Relaxed crystal structures

Ca2NiIn8 (P4/mmm), relaxed in r2SCAN:
{"group": "P4/mmm", "cell": {"a": 4.619, "c": 12.129}, "sites": [["Ca", "2g", 0, 0, 0.3062], ["Ni", "1a", 0, 0, 0], ["In", "2e", 0, 0.5, 0.5], ["In", "2h", 0.5, 0.5, 0.3029], ["In", "4i", 0, 0.5, 0.1198]]}

LuNiGe2 (Immm), relaxed in r2SCAN:
{"group": "Immm", "cell": {"a": 4.081, "b": 8.381, "c": 15.772}, "sites": [["Lu", "4g", 0, 0.2403, 0], ["Lu", "4i", 0, 0, 0.203], ["Ni", "8l", 0, 0.25, 0.3526], ["Ge", "4i", 0, 0, 0.4214], ["Ge", "4j", 0.5, 0, 0.0769], ["Ge", "8l", 0, 0.3418, 0.198]]}

Ni20Zn3B6 (Fm-3m), relaxed in r2SCAN:
{"group": "Fm-3m", "cell": {"a": 10.39}, "sites": [["Ni", "32f", 0.3831, 0.3831, 0.3831], ["Ni", "48h", 0, 0.1691, 0.1691], ["Zn", "4a", 0, 0, 0], ["Zn", "8c", 0.25, 0.25, 0.25], ["B", "24e", 0.2747, 0, 0]]}

YNiSn (Pnma), relaxed in r2SCAN:
{"group": "Pnma", "cell": {"a": 7.147, "b": 4.452, "c": 7.647}, "sites": [["Y", "4c", 0.0136, 0.25, 0.2034], ["Ni", "4c", 0.303, 0.25, 0.9161], ["Sn", "4c", 0.1908, 0.25, 0.5881]]}

YPdSn (Pnma), relaxed in r2SCAN:
{"group": "Pnma", "cell": {"a": 7.235, "b": 4.615, "c": 7.937}, "sites": [["Y", "4c", 0.0086, 0.25, 0.2066], ["Pd", "4c", 0.2981, 0.25, 0.9164], ["Sn", "4c", 0.1955, 0.25, 0.5882]]}

Tm5Ni2In4 (Pbam), relaxed in r2SCAN:
{"group": "Pbam", "cell": {"a": 7.844, "b": 17.657, "c": 3.533}, "sites": [["Tm", "2a", 0, 0, 0], ["Tm", "4g", 0.1166, 0.412, 0], ["Tm", "4g", 0.2471, 0.2216, 0], ["Ni", "4h", 0.0279, 0.3044, 0.5], ["In", "4h", 0.0725, 0.8478, 0.5], ["In", "4h", 0.2059, 0.5692, 0.5]]}

TbNiB4 (I4/mmm), relaxed in r2SCAN:
{"group": "I4/mmm", "cell": {"a": 7.521, "c": 8.512}, "sites": [["Tb", "4d", 0, 0.5, 0.25], ["Tb", "4e", 0, 0, 0.2954], ["Ni", "8i", 0.2274, 0, 0], ["B", "16l", 0.2235, 0.3881, 0], ["B", "16m", 0.2331, 0.2331, 0.1524]]}

Nb6Ni16Si7 (Fm-3m), relaxed in r2SCAN:
{"group": "Fm-3m", "cell": {"a": 11.167}, "sites": [["Nb", "24e", 0.2953, 0, 0], ["Ni", "32f", 0.1168, 0.1168, 0.1168], ["Ni", "32f", 0.3317, 0.3317, 0.3317], ["Si", "4a", 0, 0, 0], ["Si", "24d", 0, 0.25, 0.25]]}
